Relaxed surfaces of YPt2Sn (P63/mmc)

Miller indices refer to the conventional cell with roughly a = 4.5 Å, c = 9.1 Å. A slab's termination, or an adsorbate's site, needn't be the most stable one. Unless it was free, the lattice is the bulk crystal's, which may come from another functional.

A (10-12) slab (16 Pt, 8 Sn and 8 Y atoms), relaxed in r2SCAN:
32
Lattice="4.5257 0 0 0 12.0081 0 0 0 27.1184" pbc="T T F"
Pt 2.263 3.269 8.059
Y 0 10.172 8.787
Pt 2.263 8.32 8.874
Sn 2.263 0.856 8.977
Sn 0 6.814 8.956
Y 0 3.388 9.643
Pt 2.263 5.507 9.596
Pt 0 0.561 10.506
Pt 2.263 10.579 10.551
Pt 0 5.805 11.587
Y 2.263 7.777 11.592
Sn 2.263 4.409 12.113
Sn 0 10.398 12.147
Y 2.263 0.954 12.534
Pt 0 2.88 12.528
Pt 0 8.01 13.511
Pt 2.263 10.105 13.607
Pt 2.263 3.227 14.591
Y 0 5.153 14.585
Sn 0 1.698 15.005
Sn 2.263 7.717 14.971
Pt 2.263 0.302 15.532
Y 0 10.338 15.526
Pt 2.263 5.545 16.612
Pt 0 7.536 16.568
Pt 0 0.6 17.522
Y 2.263 2.719 17.475
Sn 0 5.251 18.142
Pt 0 9.795 18.245
Sn 2.263 11.301 18.162
Y 2.263 7.942 18.332
Pt 0 2.838 19.059

A (10-12) slab (16 Pt, 8 Sn and 8 Y atoms), relaxed in r2SCAN:
32
Lattice="4.5257 0 0 0 12.0081 0 0 0 27.2342" pbc="T T F"
Pt 0 1.064 7.831
Y 0 10.306 8.772
Pt 2.263 8.323 8.942
Sn 0 6.836 9.012
Sn 2.263 0.909 9.084
Y 0 3.452 9.68
Pt 2.263 5.469 9.69
Pt 2.263 10.633 10.568
Pt 0 0.649 10.782
Pt 0 5.787 11.631
Y 2.263 7.76 11.652
Sn 2.263 4.332 12.131
Sn 0 10.352 12.184
Y 2.263 0.905 12.629
Pt 0 2.886 12.582
Pt 0 8.014 13.604
Pt 2.263 10.101 13.63
Y 0 5.202 14.605
Pt 2.263 3.221 14.652
Sn 2.263 7.763 15.05
Sn 0 1.774 15.103
Pt 2.263 0.32 15.603
Y 0 10.355 15.582
Pt 2.263 5.457 16.453
Pt 0 7.482 16.666
Pt 0 0.638 17.544
Y 2.263 2.655 17.554
Sn 0 5.198 18.151
Sn 2.263 11.279 18.222
Pt 0 9.792 18.292
Y 2.263 7.809 18.462
Pt 2.263 5.043 19.403

A (10-13) slab (40 Pt, 20 Sn and 20 Y atoms), relaxed in r2SCAN:
80
Lattice="4.5257 0 0 0 29.7322 0 0 0 27.2914" pbc="T T F"
Sn 0 2.956 7.828
Sn 2.263 8.631 8.648
Y 2.263 5.252 8.724
Sn 0 23.424 8.676
Pt 0 0.425 8.83
Pt 2.263 15.196 8.764
Y 0 20.079 8.838
Pt 0 10.102 8.877
Pt 2.263 24.906 8.914
Pt 2.263 2.255 9.023
Pt 0 7.177 9.055
Y 2.263 12.071 9.099
Pt 2.263 21.961 9.086
Y 0 26.84 9.153
Pt 0 17.133 9.262
Sn 2.263 29.309 9.846
Sn 0 14.479 9.858
Pt 0 12.009 10.928
Pt 2.263 7.089 11.038
Y 2.263 16.984 11.004
Pt 2.263 26.838 10.978
Y 0 2.082 11.11
Pt 0 21.957 11.092
Sn 0 5.567 11.225
Sn 2.263 20.47 11.34
Pt 2.263 4.049 11.415
Y 0 9.012 11.433
Pt 2.263 13.966 11.5
Pt 0 18.934 11.452
Y 2.263 23.886 11.489
Pt 0 28.815 11.48
Sn 2.263 11.458 12.46
Sn 0 26.328 12.519
Pt 2.263 8.877 13.395
Y 0 13.884 13.378
Y 2.263 28.754 13.421
Pt 0 4.018 13.497
Pt 2.263 18.855 13.542
Pt 0 23.751 13.46
Sn 2.263 2.466 13.646
Sn 0 17.332 13.646
Pt 2.263 15.809 13.75
Pt 0 0.915 13.795
Pt 0 10.914 13.831
Y 2.263 5.911 13.87
Y 0 20.781 13.913
Pt 2.263 25.788 13.897
Sn 0 8.337 14.773
Sn 2.263 23.207 14.832
Pt 0 5.85 15.812
Y 2.263 10.779 15.803
Pt 0 15.731 15.839
Pt 2.263 20.699 15.791
Pt 2.263 0.884 15.877
Y 0 25.653 15.859
Sn 2.263 14.195 15.951
Sn 0 29.098 16.066
Y 0 2.851 16.182
Pt 0 12.708 16.2
Pt 2.263 7.827 16.314
Y 2.263 17.681 16.287
Pt 2.263 27.576 16.254
Pt 0 22.656 16.364
Sn 2.263 5.356 17.446
Sn 0 20.185 17.434
Pt 0 17.532 18.029
Y 0 7.825 18.138
Pt 2.263 12.704 18.205
Y 2.263 22.594 18.192
Pt 0 27.488 18.237
Pt 2.263 2.678 18.268
Pt 2.263 9.759 18.378
Pt 0 24.563 18.415
Pt 0 4.508 18.462
Y 0 14.586 18.453
Pt 2.263 19.469 18.527
Sn 0 11.241 18.615
Sn 2.263 26.034 18.643
Y 2.263 29.413 18.568
Sn 0 1.977 19.463

A (11-20) slab (20 Pt, 10 Sn and 10 Y atoms), relaxed in r2SCAN:
40
Lattice="7.8387 0 0 0 9.0967 0 0 0 24.3513" pbc="T T F"
Sn 0 0 7.552
Sn 0 4.548 7.552
Y 2.636 2.274 7.747
Y 5.203 6.822 7.747
Pt 5.255 0.894 7.811
Pt 5.255 3.654 7.811
Pt 2.583 5.442 7.811
Pt 2.583 8.203 7.811
Sn 3.919 0 9.924
Pt 1.283 0.814 9.888
Y 6.559 2.274 9.924
Pt 1.283 3.734 9.888
Sn 3.919 4.548 9.924
Pt 6.556 5.362 9.888
Y 1.28 6.822 9.924
Pt 6.556 8.283 9.888
Sn 0 0 12.176
Pt 5.229 0.811 12.176
Y 2.626 2.274 12.176
Pt 5.229 3.738 12.176
Sn 0 4.548 12.176
Pt 2.61 5.359 12.176
Y 5.213 6.822 12.176
Pt 2.61 8.286 12.176
Sn 3.919 0 14.428
Y 6.559 2.274 14.428
Sn 3.919 4.548 14.428
Y 1.28 6.822 14.428
Pt 1.283 0.814 14.463
Pt 1.283 3.734 14.463
Pt 6.556 5.362 14.463
Pt 6.556 8.283 14.463
Pt 5.255 0.894 16.541
Pt 5.255 3.654 16.541
Pt 2.583 5.442 16.541
Pt 2.583 8.203 16.541
Y 2.636 2.274 16.604
Y 5.203 6.822 16.604
Sn 0 0 16.799
Sn 0 4.548 16.799

A (10-11) slab (24 Pt, 12 Sn and 12 Y atoms), relaxed in r2SCAN:
48
Lattice="4.5257 0 0 0 19.8102 0 0 0 26.0984" pbc="T T F"
Sn 0 4.534 7.752
Y 2.263 1.504 8.216
Y 0 11.414 8.309
Pt 2.263 9.643 8.762
Pt 0 19.55 8.791
Pt 2.263 4.342 9.164
Sn 0 8.192 9.258
Sn 2.263 18.122 9.301
Pt 0 14.304 9.429
Pt 0 2.46 9.676
Pt 2.263 12.277 9.778
Pt 2.263 7.092 10.305
Pt 0 16.981 10.283
Y 2.263 15.129 10.941
Y 0 5.257 10.998
Sn 2.263 2.662 11.273
Sn 0 12.547 11.357
Y 2.263 9.904 11.546
Y 0 19.799 11.53
Pt 0 8.041 12.09
Pt 2.263 17.93 12.109
Pt 0 2.892 12.759
Pt 2.263 12.782 12.821
Sn 2.263 6.803 13.049
Sn 0 16.708 13.049
Pt 2.263 0.824 13.277
Pt 0 10.715 13.34
Pt 0 5.566 14.008
Pt 2.263 15.487 13.99
Y 2.263 3.703 14.552
Y 0 13.618 14.568
Sn 0 1.06 14.741
Sn 2.263 10.945 14.826
Y 0 8.35 15.1
Y 2.263 18.288 15.157
Pt 2.263 6.515 15.794
Pt 0 16.436 15.816
Pt 2.263 1.33 16.32
Pt 0 11.146 16.422
Pt 0 19.113 16.669
Sn 0 5.415 16.84
Sn 2.263 15.295 16.798
Pt 2.263 9.265 16.934
Pt 2.263 3.963 17.336
Pt 0 13.867 17.308
Y 0 2.192 17.79
Y 2.263 12.103 17.883
Sn 0 9.072 18.346

A (0001) slab (8 Pt, 4 Sn and 4 Y atoms), relaxed in r2SCAN with the first 8 atoms held:
16
Lattice="4.5257 0 0 -2.2628 3.9193 0 0 0 32.0215" pbc="T T F"
Pt 2.263 1.306 12.198
Sn 0 0 13.001
Pt 0 2.613 13.803
Y 2.263 1.306 15.275
Pt 0 2.613 16.747
Sn 0 0 17.549
Pt 2.263 1.306 18.351
Y 0 2.613 19.823
Pt 0 2.613 7.952
Sn 0 0 8.245
Pt 2.263 1.306 9.256
Y 0 2.613 10.726
Pt 2.263 1.306 21.281
Sn 0 0 22.084
Pt 0 2.613 23.061
Y 2.263 1.306 24.183

A (10-10) slab (12 Pt, 6 Sn and 6 Y atoms), relaxed in r2SCAN with the first 8 atoms held:
24
Lattice="4.5257 0 0 0 9.0967 0 0 0 25.7516" pbc="T T F"
Y 0 2.274 11.569
Pt 0 5.351 11.569
Pt 0 8.294 11.569
Pt 2.263 0.802 12.876
Pt 2.263 3.746 12.876
Y 2.263 6.822 12.876
Sn 0 0 14.182
Sn 0 4.548 14.182
Y 2.263 2.274 7.839
Pt 2.263 5.469 7.844
Pt 2.263 8.176 7.844
Y 0 6.822 8.939
Pt 0 0.851 8.956
Pt 0 3.698 8.956
Sn 2.263 4.569 10.291
Sn 2.263 9.076 10.291
Y 2.263 2.274 15.387
Pt 2.263 5.362 15.574
Pt 2.263 8.283 15.574
Pt 0 0.782 16.749
Pt 0 3.767 16.749
Y 0 6.822 16.746
Sn 2.263 0.446 18.14
Sn 2.263 4.102 18.14

A (20-23) slab (28 Pt, 14 Sn and 14 Y atoms), relaxed in r2SCAN with the first 17 atoms held:
56
Lattice="4.5257 0 0 2.2628 21.6621 0 0 0 27.0954" pbc="T T F"
Sn 2.263 17.407 11.902
Pt 4.526 1.657 12.612
Y 2.263 8.841 12.588
Pt 4.526 16.024 12.564
Sn 4.526 11.46 12.725
Pt 4.526 21.263 12.838
Pt 4.526 6.896 12.886
Y 2.263 14.079 12.862
Sn 2.263 5.513 13.548
Pt 4.526 4.13 14.209
Y 4.526 18.608 14.233
Pt 2.263 11.425 14.258
Sn 2.263 21.227 14.371
Y 2.263 2.184 14.508
Pt 4.526 9.368 14.484
Pt 2.263 16.663 14.532
Sn 4.526 15.28 15.194
Y 2.264 1.104 7.98
Pt 2.263 15.806 8.06
Pt 2.263 20.943 8.168
Sn 4.526 19.45 8.481
Sn 2.262 13.542 9.301
Pt 2.263 18.231 9.285
Pt 2.262 3.778 9.546
Y 4.525 10.833 9.462
Pt 4.526 1.697 9.578
Y 4.526 16.126 9.614
Pt 2.264 8.984 9.82
Sn 4.526 7.531 10.117
Pt 2.263 6.251 10.879
Pt 4.525 13.442 10.863
Y 2.263 20.734 10.972
Pt 2.263 11.478 11.143
Sn 2.263 1.745 11.17
Y 4.525 4.326 11.191
Pt 4.526 18.794 11.224
Y 4.526 6.682 15.835
Pt 2.263 13.901 15.869
Sn 2.263 9.274 15.976
Pt 4.526 21.203 15.957
Y 4.526 11.953 16.112
Pt 2.263 4.773 16.197
Pt 2.263 19.239 16.225
Sn 4.525 3.512 17.001
Pt 2.263 2.04 17.262
Y 2.263 16.556 17.483
Y 4.526 0.201 17.622
Pt 4.525 9.228 17.581
Pt 2.262 7.286 17.797
Pt 4.525 14.451 17.808
Sn 4.526 19.129 17.773
Sn 2.262 13.235 18.604
Pt 4.525 11.736 18.881
Pt 4.526 16.88 19.035
Sn 4.525 6.892 19.171
Y 2.262 9.906 19.201

A (10-16) slab (32 Pt, 16 Sn and 16 Y atoms), relaxed in r2SCAN:
64
Lattice="4.5257 0 0 0 25.2142 0 0 0 25.752" pbc="T T F"
Sn 0 3.337 7.775
Pt 2.263 1.956 7.876
Y 2.263 10.274 7.925
Sn 2.263 15.882 7.866
Pt 2.263 18.523 8.02
Pt 2.263 4.706 8.432
Pt 2.263 13.226 8.358
Y 2.263 21.561 8.385
Pt 0 14.965 9.02
Sn 2.263 24.783 9.048
Y 0 6.5 9.124
Pt 0 23.253 9.119
Sn 0 12.199 9.23
Pt 0 9.447 9.382
Pt 0 1.05 9.477
Y 0 17.897 9.531
Y 2.263 2.805 10.535
Pt 2.263 19.693 10.539
Pt 2.263 11.272 10.62
Sn 2.263 8.561 10.79
Sn 0 21.198 10.836
Pt 2.263 5.85 10.953
Y 2.263 14.295 11.015
Pt 2.263 22.739 11.074
Pt 0 7.629 11.949
Pt 0 16.028 11.856
Y 0 24.486 11.881
Sn 0 4.899 12.143
Sn 2.263 17.527 12.207
Pt 0 2.171 12.336
Y 0 10.612 12.381
Pt 0 19.016 12.447
Pt 2.263 12.388 13.305
Pt 2.263 4.019 13.416
Y 2.263 20.792 13.371
Sn 0 13.877 13.546
Sn 2.263 1.291 13.609
Pt 2.263 23.775 13.803
Y 2.263 6.918 13.871
Pt 2.263 15.376 13.896
Pt 0 8.666 14.678
Y 0 17.109 14.737
Pt 0 0.34 14.799
Sn 2.263 10.206 14.916
Sn 0 22.844 14.962
Pt 0 20.133 15.132
Y 0 3.385 15.217
Pt 0 11.711 15.213
Y 2.263 13.507 16.221
Pt 2.263 5.14 16.275
Pt 2.263 21.958 16.37
Sn 2.263 19.205 16.522
Pt 2.263 8.151 16.633
Y 2.263 24.904 16.628
Sn 0 6.621 16.704
Pt 2.263 16.44 16.732
Pt 0 1.485 17.32
Y 0 9.844 17.367
Pt 0 18.179 17.394
Pt 0 12.882 17.733
Y 0 21.131 17.827
Pt 0 4.234 17.876
Sn 0 15.523 17.886
Sn 2.263 2.853 17.977

A (21-30) slab (28 Pt, 14 Sn and 14 Y atoms), relaxed in r2SCAN with the first 19 atoms held:
56
Lattice="9.0967 0 0 0 11.9738 0 0 0 25.1758" pbc="T T F"
Pt 0.802 3.421 11.107
Pt 3.746 3.421 11.107
Y 6.822 3.421 11.107
Sn 0 0.855 11.6
Sn 4.548 0.855 11.6
Y 2.274 10.263 12.094
Pt 5.351 10.263 12.094
Pt 8.294 10.263 12.094
Pt 0.802 7.697 12.588
Pt 3.746 7.697 12.588
Y 6.822 7.697 12.588
Sn 0 5.132 13.082
Sn 4.548 5.132 13.082
Y 2.274 2.566 13.575
Pt 5.351 2.566 13.575
Pt 8.294 2.566 13.575
Pt 0.802 0 14.069
Pt 3.746 0 14.069
Y 6.822 0 14.069
Y 2.274 9.342 7.83
Pt 5.48 9.339 7.863
Pt 8.165 9.339 7.863
Pt 0.899 6.793 8.332
Pt 3.65 6.793 8.332
Y 6.822 6.853 8.256
Sn 4.579 4.235 8.547
Sn 9.066 4.235 8.547
Y 2.274 1.687 9.238
Pt 5.407 1.745 9.247
Pt 8.238 1.745 9.247
Pt 0.834 11.131 9.596
Pt 3.714 11.131 9.596
Y 6.822 11.16 9.584
Sn 0.041 8.538 10.148
Sn 4.508 8.538 10.148
Pt 5.37 5.954 10.597
Pt 8.275 5.954 10.597
Y 2.274 5.929 10.65
Sn 4.562 9.39 14.55
Sn 9.083 9.39 14.55
Y 2.274 6.802 14.981
Pt 5.393 6.819 15.104
Pt 8.252 6.819 15.104
Y 6.822 4.274 15.479
Pt 0.729 4.283 15.56
Pt 3.819 4.283 15.56
Sn 0.069 1.711 16.126
Sn 4.479 1.711 16.126
Y 2.274 11.142 16.446
Pt 5.431 11.099 16.381
Pt 8.214 11.099 16.381
Pt 0.92 8.522 16.854
Pt 3.628 8.522 16.854
Y 6.822 8.556 16.936
Sn 0.242 6.016 17.53
Sn 4.306 6.016 17.53
